Relaxed structures: amorphous In65Hf24Zr11 oxide

A learned potential made each cell by melting and quenching, and DFT then relaxed it at 0 K.

A cell of the glass, with its volume free (Hf9In24O62Zr4), relaxed in r2SCAN+rVV10:
99
Lattice="10.8722 0 0 0 10.8722 0 0 0 10.8722" pbc="T T T"
O 5.334 1.052 0.139
Zr 7.046 7.996 0.083
O 5.191 8.943 0.253
O 2.711 0.836 0.466
O 0.253 9.359 0.516
O 3.752 6.139 0.556
O 7.742 4.545 0.659
O 8.948 7.256 0.676
O 5.371 3.53 0.821
O 0.787 5.483 0.86
Hf 9.504 10.651 0.92
O 7.721 9.645 1.002
O 8.059 1.395 1.176
O 2.645 3.48 1.344
In 9.597 5.239 1.406
Zr 4.097 1.993 1.629
O 2.996 8.783 1.6
Hf 1.732 10.331 1.649
O 0.016 0.708 2.037
Hf 2.544 5.473 2.034
O 6.618 7.159 2.01
In 6.147 5.033 2.107
In 4.94 9.091 2.384
O 10.092 3.535 2.464
In 1.051 2.559 2.59
O 5.191 0.415 2.695
In 7.252 0.284 2.792
O 2.591 1.027 2.868
O 9.28 9.648 2.937
Hf 8.352 7.835 3.037
O 9.807 6.421 3.147
O 4.352 5.52 3.165
O 1.746 6.91 3.223
O 1.235 9.731 3.536
O 4.359 2.819 3.642
O 6.735 9.243 3.613
O 1.898 4.258 3.677
O 7.367 4.708 3.772
O 8.466 1.187 4.243
In 9.029 3.267 4.177
Hf 10.491 10.696 4.226
O 4.14 9.399 4.382
In 3.986 0.87 4.509
In 0.513 5.769 4.508
O 0.322 1.695 4.579
In 2.349 8.332 4.614
Hf 3.702 4.424 4.787
O 8.136 7.207 4.948
O 10.655 4.008 5.39
Hf 6.977 5.485 5.642
O 2.598 6.032 5.597
In 5.913 9.218 5.594
O 10.43 9.516 5.694
O 2.446 0.646 5.857
O 5.613 1.288 5.928
O 8.057 3.602 6.096
O 5.304 4.441 6.076
O 5.77 7.14 6.074
In 7.651 1.379 6.238
Zr 1.167 2.278 6.338
O 2.942 3.195 6.302
O 7.711 9.854 6.426
O 10.838 6.542 6.503
In 9.294 8.058 6.512
O 2.131 8.622 6.635
In 9.762 4.778 7.119
O 9.418 1.106 7.205
In 4.865 2.708 7.341
O 7.99 5.904 7.407
In 2.065 6.76 7.445
O 4.88 9.596 7.459
In 2.766 10.357 7.529
O 0.404 3.654 7.959
O 1.214 1.118 8.124
In 5.583 7.609 8.051
In 8.368 10.32 8.38
O 4.014 1.18 8.529
O 9.401 8.477 8.558
O 3.863 6.684 8.676
O 6.804 0.872 8.934
In 10.179 1.952 8.966
O 5.869 3.659 8.981
O 6.749 9.054 9.18
O 2.787 4.019 9.293
O 8.446 3.03 9.35
In 7.838 5.018 9.392
O 9.939 5.515 9.494
O 1.419 6.869 9.479
O 3.192 9.711 9.486
Hf 5.185 10.526 9.525
In 2.384 1.943 9.671
O 6.318 6.407 9.765
O 9.555 0.215 9.904
Hf 0.914 4.64 9.881
In 4.547 4.963 9.91
In 10.481 7.705 10.127
O 0.514 2.786 10.518
In 3.185 7.919 10.475
Zr 6.929 2.326 10.569

A cell of the glass, with its volume free (Hf9In24O62Zr4), relaxed in r2SCAN+rVV10:
99
Lattice="10.8468 0 0 0 10.8468 0 0 0 10.8468" pbc="T T T"
O 0.017 0.545 0.08
In 2.655 4.361 0.155
Hf 6.695 9.593 0.235
O 2.804 0.551 0.322
In 8.707 7.164 0.324
Zr 4.661 1.607 0.371
In 7.586 3.521 0.878
O 1.14 5.593 0.947
O 6.576 7.535 0.908
O 4.03 5.715 1.232
Hf 1.376 1.639 1.328
O 2.842 8.684 1.287
O 3.247 2.859 1.448
Zr 9.569 10.378 1.395
O 5.351 10.682 1.464
O 8.511 1.273 1.766
O 9.38 3.592 1.865
O 5.864 2.302 1.97
O 7.638 9.79 2.118
O 9.009 6.649 2.376
In 2.498 6.884 2.392
O 10.577 8.958 2.488
O 10.845 0.684 2.627
In 4.678 4.085 2.643
In 10.645 5.016 2.568
O 6.684 4.858 2.69
In 4.032 9.818 2.813
Hf 6.889 0.776 2.896
O 0.837 3.048 2.854
O 2.496 0.539 3.009
In 6.971 7.062 3.006
Zr 9.613 2.247 3.445
In 1.195 9.904 3.605
O 0.853 6.416 3.653
O 5.513 8.464 3.702
O 3.737 5.715 3.932
O 7.604 2.45 3.966
O 2.799 8.504 3.961
In 10.093 7.666 4.107
O 5.392 0.227 4.232
O 3.636 2.879 4.167
O 8.269 0.108 4.524
O 9.544 4.243 4.484
In 1.737 2.089 4.583
O 8.146 8.11 4.633
Hf 7.343 4.324 4.715
O 6.53 6.216 4.98
O 10.622 1.634 5.162
In 4.42 7.425 5.193
In 6.765 9.686 5.183
O 5.605 3.65 5.359
O 0.386 9.534 5.496
Hf 3.538 4.429 5.554
In 4.854 1.653 5.664
O 1.608 3.97 5.801
O 2.838 0.854 5.998
O 9.978 6.793 6.097
In 9.659 0.002 6.155
In 10.594 4.755 6.331
Hf 7.823 7.08 6.463
O 8.051 4.963 6.571
O 6.083 8.301 6.619
O 3.991 5.972 6.741
O 3.477 8.598 6.775
In 1.904 10.029 6.927
O 5.884 0.208 7.013
O 8.908 8.955 7.115
O 3.9 3.089 7.152
O 8.991 0.939 7.823
O 0.805 0.898 7.948
O 6.579 3.193 7.906
O 0.793 6.052 8.011
In 2.614 1.74 8.114
In 2.667 6.908 8.084
Zr 10.26 7.777 8.116
Hf 4.984 9.414 8.051
O 10.028 3.946 8.259
O 8.555 6.632 8.365
In 7.148 1.297 8.492
Hf 7.999 4.552 8.62
O 1.172 8.854 8.556
O 3.414 10.629 8.574
Hf 4.929 3.981 8.759
O 6.186 5.563 9.061
In 10.272 1.852 9.26
O 3.464 5.361 9.375
O 3.746 8.088 9.441
O 6.156 8.6 9.429
O 3.63 2.617 9.655
O 8.321 2.639 9.845
O 6.025 0.416 9.979
In 10.815 5.122 9.954
O 10.465 7.241 10.117
In 2.368 9.546 10.256
In 5.064 6.736 10.433
O 0.879 3.113 10.514
O 5.709 3.406 10.599
O 8.629 5.144 10.562
O 8.656 9.371 10.642

A cell of the glass, with its volume free (Hf9In24O62Zr4), relaxed in r2SCAN+rVV10:
99
Lattice="11.0005 0 0 0 11.0005 0 0 0 11.0005" pbc="T T T"
O 2.136 10.852 0.063
Hf 9.757 8.684 0.209
O 9.771 6.643 0.441
O 1.221 5.465 0.492
Hf 6.072 0.237 0.609
In 6.535 4.71 0.798
O 0.738 8.519 0.785
In 4.312 2.64 0.932
Hf 4.83 7.923 1.023
O 10.046 10.638 1.166
O 6.388 6.709 1.312
O 6.46 2.739 1.446
Zr 10.578 4.548 1.394
O 9.826 2.608 1.564
O 4.391 0.7 1.786
O 3.559 6.566 1.762
O 8.444 8.679 1.752
In 1.162 10.456 1.778
O 8.393 4.8 1.887
In 1.492 7.018 1.98
O 6.856 0.17 2.422
In 8.291 6.785 2.507
O 4.609 9.125 2.632
O 1.086 3.937 2.83
O 10.668 6.158 2.825
In 8.09 2.834 2.889
O 3.884 3.317 2.859
In 8.758 10.405 2.999
O 1.919 9.074 3.253
O 0.819 0.644 3.495
In 3.848 5.219 3.529
Zr 5.089 0.018 3.592
In 2.206 2.258 3.606
O 10.251 9.146 3.917
O 8.877 1.246 3.99
O 2.152 6.445 4.013
O 4.973 6.812 4.112
O 9.787 3.992 4.284
Zr 3.495 8.272 4.412
Hf 0.551 5.135 4.477
O 7.621 9.488 4.519
O 3.395 0.809 4.562
O 7.2 3.806 4.56
O 7.817 6.565 4.553
Hf 0.726 10.025 4.877
O 6.054 1.043 5.172
In 10.3 2.098 5.183
O 4.822 9.683 5.214
O 1.26 3.124 5.356
In 8.999 8.168 5.373
O 4.07 4.181 5.539
O 10.122 6.278 5.535
In 5.735 2.981 5.736
Hf 8.543 4.847 5.738
In 6.044 6.903 5.845
O 2.278 9.25 5.823
O 0.058 0.462 6.19
In 6.8 10.334 6.158
O 1.481 5.46 6.347
O 4.103 7.49 6.524
O 10.568 8.874 6.618
In 3.541 10.902 6.625
O 9.343 3.225 6.77
Hf 2.543 3.773 6.854
O 6.814 5.242 6.855
O 7.283 8.243 6.917
In 0.308 6.967 7.217
O 3.302 1.926 7.446
O 6.143 2.821 7.774
O 5.49 10.362 7.917
O 8.06 10.737 7.863
In 10.192 10.655 7.926
O 9.814 5.697 8.036
O 3.649 5.126 8.314
Hf 3.653 7.145 8.385
O 2.47 10.459 8.374
In 10.443 3.437 8.491
O 1.451 3.749 8.579
In 5.725 4.68 8.642
In 6.564 1.099 8.717
O 1.676 7.389 8.668
O 5.667 7.096 8.892
Zr 6.723 8.762 8.883
O 10.439 1.431 9.116
In 2.848 1.171 9.503
O 10.654 9.523 9.571
O 8.395 7.986 9.705
Hf 8.955 5.923 9.778
O 7.331 4.855 9.887
In 1.765 9.155 9.897
O 4.962 1.284 10.184
In 2.526 4.579 10.236
O 3.608 8.02 10.334
O 9.961 4.205 10.368
O 7.683 0.805 10.511
O 4.693 4.42 10.697
O 5.983 9.39 10.838
O 2.473 2.629 10.948
In 9.657 1.343 10.996

A cell of the glass, with its volume free (Hf9In24O62Zr4), relaxed in r2SCAN+rVV10:
99
Lattice="10.8768 0 0 0 10.8768 0 0 0 10.8768" pbc="T T T"
Zr 8.136 3.565 0.009
O 0.73 7.774 0.212
O 3.731 10.222 0.157
O 3.824 2.672 0.276
O 3.552 7.628 0.594
In 0.529 3.871 0.675
O 6.505 6.89 0.818
In 1.95 9.365 0.885
O 7.065 2.018 0.967
O 2.313 5.042 0.957
O 9.725 2.629 1.188
In 9.707 7.013 1.18
In 5.299 8.621 1.616
O 7.501 4.443 1.696
O 4.883 4.654 1.785
O 10.595 5.306 1.908
Hf 3.289 3.229 2.179
In 2.758 6.541 2.343
O 1.273 2.811 2.391
Hf 6.378 5.938 2.627
O 9.95 8.66 2.645
O 3.703 1.419 2.666
O 2.446 8.71 2.816
O 1.086 10.85 2.84
Zr 10.581 1.524 2.9
Zr 7.524 2.831 2.894
O 8.483 6.396 2.924
O 8.519 0.936 3.123
O 4.779 9.843 3.211
O 4.511 6.841 3.337
O 6.532 8.048 3.408
Hf 3.03 10.807 3.679
O 1.077 6.491 3.817
O 9.319 3.449 3.857
Hf 10.052 5.38 3.861
In 0.689 8.686 3.852
O 6.044 2.135 3.994
O 3.402 4.209 3.982
In 8.432 8.313 3.987
O 6.669 4.713 4.288
In 7.163 0.457 4.656
Zr 4.847 8.302 4.823
O 10.723 1.335 4.901
O 2.72 1.07 5.34
In 4.902 3.479 5.287
In 2.07 5.218 5.265
O 9.192 6.782 5.332
O 3.301 9.496 5.435
O 0.104 4.605 5.562
O 8.291 9.582 5.671
O 5.753 10.272 5.742
O 0.366 9.172 5.79
In 9.768 2.803 6.003
O 3.12 6.905 6.015
In 7.372 5.746 6.145
O 5.898 7.266 6.152
O 7.998 1.381 6.403
In 0.818 0.394 6.495
O 5.281 1.903 6.647
O 3.027 4.087 6.678
Hf 3.973 0.352 6.832
O 5.755 4.592 6.926
In 9.42 8.277 6.948
O 8.504 4.093 7.014
In 1.937 8.401 7.056
Hf 7.083 10.501 7.449
O 0.477 2.347 7.537
In 4.444 6.141 7.574
O 2.29 10.366 7.728
In 6.832 2.834 7.756
O 8.329 6.604 7.97
O 10.272 10.795 8.056
O 0.132 7.865 8.223
O 5.153 10.162 8.16
O 3.274 1.804 8.342
Hf 2.114 3.433 8.29
In 9.701 5.128 8.519
O 7.943 9.055 8.458
O 3.022 7.648 8.661
O 7.134 1.044 8.89
O 5.614 7.076 9.072
O 3.474 4.939 9.177
O 0.785 4.966 9.168
O 9.419 3.073 9.362
Hf 10.515 1.366 9.461
O 6.579 3.879 9.609
In 4.502 8.823 9.597
In 10.409 9.294 9.717
Hf 7.454 7.356 9.823
O 1.262 2.494 10.12
In 2.092 6.431 10.085
In 2.933 1.05 10.237
O 8.749 5.644 10.42
O 1.054 10.739 10.425
O 9.36 0.225 10.609
In 4.865 4.397 10.61
In 7.334 0.236 10.809
O 8.904 8.381 10.799
O 6.324 9.321 10.787

A cell of the glass, with its volume free (Hf9In24O62Zr4), relaxed in r2SCAN+rVV10:
99
Lattice="10.9768 0 0 0 10.9768 0 0 0 10.9768" pbc="T T T"
O 2.702 10.179 0
O 10.882 1.494 0.096
O 9.39 4.655 0.073
In 0.923 8.843 0.192
O 5.703 10.225 0.327
Hf 0.038 3.581 0.523
O 7.383 7.955 0.537
O 10.278 7.692 0.774
In 6.115 1.146 1.067
Zr 2.746 6.109 1.112
O 4.661 7.037 1.063
Zr 2.089 0.999 1.195
In 4.155 9.101 1.152
O 0.901 5.211 1.448
O 4.012 1.088 1.713
O 0.674 10.412 1.723
In 6.658 6.284 1.763
O 7.996 0.64 1.851
O 2.167 8.05 1.91
In 10.008 0.789 1.95
O 1.501 2.764 2.004
O 9.909 2.951 2.224
O 6.884 4.249 2.358
In 10.608 6.663 2.499
O 3.2 5.364 2.942
O 8.584 6.275 3.006
O 3.904 9.723 3.192
O 5.935 1.187 3.344
In 8.797 4.185 3.432
O 5.758 7.019 3.518
O 1.981 0.469 3.616
Hf 1.879 3.991 3.587
Hf 1.867 9.253 3.594
O 10.971 8.326 3.684
Hf 3.978 0.717 3.777
O 3.711 2.847 3.808
In 5.837 3.278 3.761
In 7.767 0.504 4.03
O 0.216 5.235 4.03
O 9.938 0.267 4.106
O 8.095 9.361 4.05
O 7.855 2.737 4.613
In 7.418 7.372 4.57
In 4.159 6.376 4.655
O 2.572 7.787 4.801
Hf 9.872 9.278 5.065
In 0.537 1.037 5.282
O 5.265 4.461 5.345
O 1.567 2.82 5.41
O 2.702 5.026 5.418
O 0.991 9.956 5.487
In 1.16 6.341 5.698
O 4.243 1.114 5.759
O 7.92 5.65 5.79
In 3.632 3.181 6.037
O 7.497 0.467 6.235
O 8.411 8.142 6.201
O 10.276 2.397 6.334
O 10.735 7.721 6.337
O 5.273 6.868 6.511
In 8.312 2.433 6.75
Hf 6.312 5.011 7.001
O 10.007 10.203 7.016
In 5.628 0.795 7.249
O 6.339 2.909 7.227
O 10.967 5.158 7.152
Hf 9.15 6.527 7.381
Zr 0.911 9.111 7.469
In 7.996 9.727 7.477
Zr 0.72 3.204 7.611
O 2.103 7.294 7.582
In 4.232 8.298 7.617
O 2.83 9.833 7.641
O 2.796 3.384 7.927
O 5.921 9.778 7.895
O 0.904 1.204 8.131
O 8.042 4.947 8.201
O 5.046 4.762 8.572
O 7.863 7.704 8.703
O 4.406 1.26 8.795
O 8.949 2.303 8.831
In 1.154 5.992 8.986
O 10.324 6.995 8.994
In 2.581 0.313 9.125
In 10.083 0.561 9.248
O 0.452 9.823 9.349
O 8.24 10.429 9.493
Hf 4.118 3.113 9.604
O 0.698 4.007 9.562
O 4.969 8.081 9.555
In 7.781 3.697 9.968
Hf 6.761 9.095 10.019
In 5.092 6.135 10.095
O 2.057 7.135 10.43
O 2.617 2.032 10.5
In 8.871 6.745 10.52
O 5.984 2.668 10.588
O 3.598 4.725 10.84
O 6.943 5.508 10.755

A cell of the glass, with its volume free (Hf9In24O62Zr4), relaxed in r2SCAN+rVV10:
99
Lattice="10.8459 0 0 0 10.8459 0 0 0 10.8459" pbc="T T T"
Hf 9.138 1.575 0.053
O 6.913 6.241 0.088
In 4.662 7.556 0.299
In 5.813 1.635 0.397
O 1.943 3.957 0.382
O 0.456 8.3 0.392
In 9.463 9.291 0.598
O 3.947 5.675 0.757
Hf 0.015 4.321 0.944
O 0.105 2.15 0.999
O 4.046 2.636 1.026
O 2.773 0.288 1.23
O 7.573 2.754 1.224
O 8.406 0.159 1.294
O 6.17 8.394 1.427
Hf 1.848 9.342 1.484
O 9.183 5.449 1.634
Hf 7.403 6.902 1.986
O 5.557 0.522 2.219
Hf 3.117 4.395 2.216
O 0.185 10.494 2.163
O 8.996 8.099 2.264
O 3.546 8.558 2.297
O 1.103 5.304 2.397
O 2.066 2.667 2.713
O 6.595 5.172 2.651
Zr 3.694 1.374 2.9
In 10.387 6.669 3.008
O 1.013 8.119 3.043
In 7.67 0.697 3.06
O 10.163 3.289 3.146
In 8.179 3.963 3.111
Zr 0.448 1.583 3.164
In 5.394 9.292 3.198
O 4.428 3.289 3.507
O 3.617 5.852 3.508
O 2.039 0.19 3.91
O 6.642 7.485 3.951
In 2.708 7.542 4.189
In 0.043 9.726 4.208
O 7.468 2.328 4.277
O 6.983 10.133 4.282
O 9.698 0.68 4.361
In 5.477 5.777 4.369
O 9.29 5.495 4.474
O 4.372 0.861 4.77
O 4.237 8.887 4.955
In 5.481 2.636 5.241
In 0.056 4.277 5.157
O 9.666 8.337 5.171
O 1.112 2.533 5.273
O 6.485 4.474 5.543
O 1.485 6.021 5.47
In 7.665 8.698 5.538
O 1.545 8.839 5.476
Zr 3.025 10.419 5.757
In 8.542 1.598 6.058
O 4.3 6.396 6.101
In 8.127 5.299 6.439
In 0.231 7.548 6.505
O 9.34 3.477 6.557
O 1.163 0.29 6.683
O 3.759 3.444 6.658
Hf 2.859 5.229 6.829
O 6.547 1.82 6.898
O 7.181 7.119 6.904
O 6.402 9.643 7.022
In 5.072 8.029 7.076
Hf 1.813 2.189 7.232
O 10.054 5.948 7.245
O 9.049 0.02 7.346
O 3.523 0.792 7.39
O 1.174 4.184 7.388
O 3.296 9.062 7.482
In 4.987 2.129 8.212
O 0.411 8.62 8.296
Hf 0.017 10.656 8.287
O 0.133 2.093 8.457
Zr 10.223 4.242 8.469
In 7.305 10.505 8.64
O 8.099 5.09 8.653
O 2.856 6.011 8.681
O 2.972 2.677 9.058
In 7.405 7.135 9.064
Hf 3.477 10.11 9.106
O 5.383 7.894 9.184
O 1.775 0.159 9.471
O 5.106 0.353 9.625
O 7.497 1.429 9.718
O 5.56 3.519 9.717
In 1.296 7.242 9.665
O 8.23 8.894 9.718
In 3.633 4.442 9.983
O 0.179 5.483 9.996
O 10.027 0.009 10.098
O 9.426 3.553 10.326
In 7.379 4.273 10.482
O 2.919 8.627 10.473
In 2.075 1.836 10.839
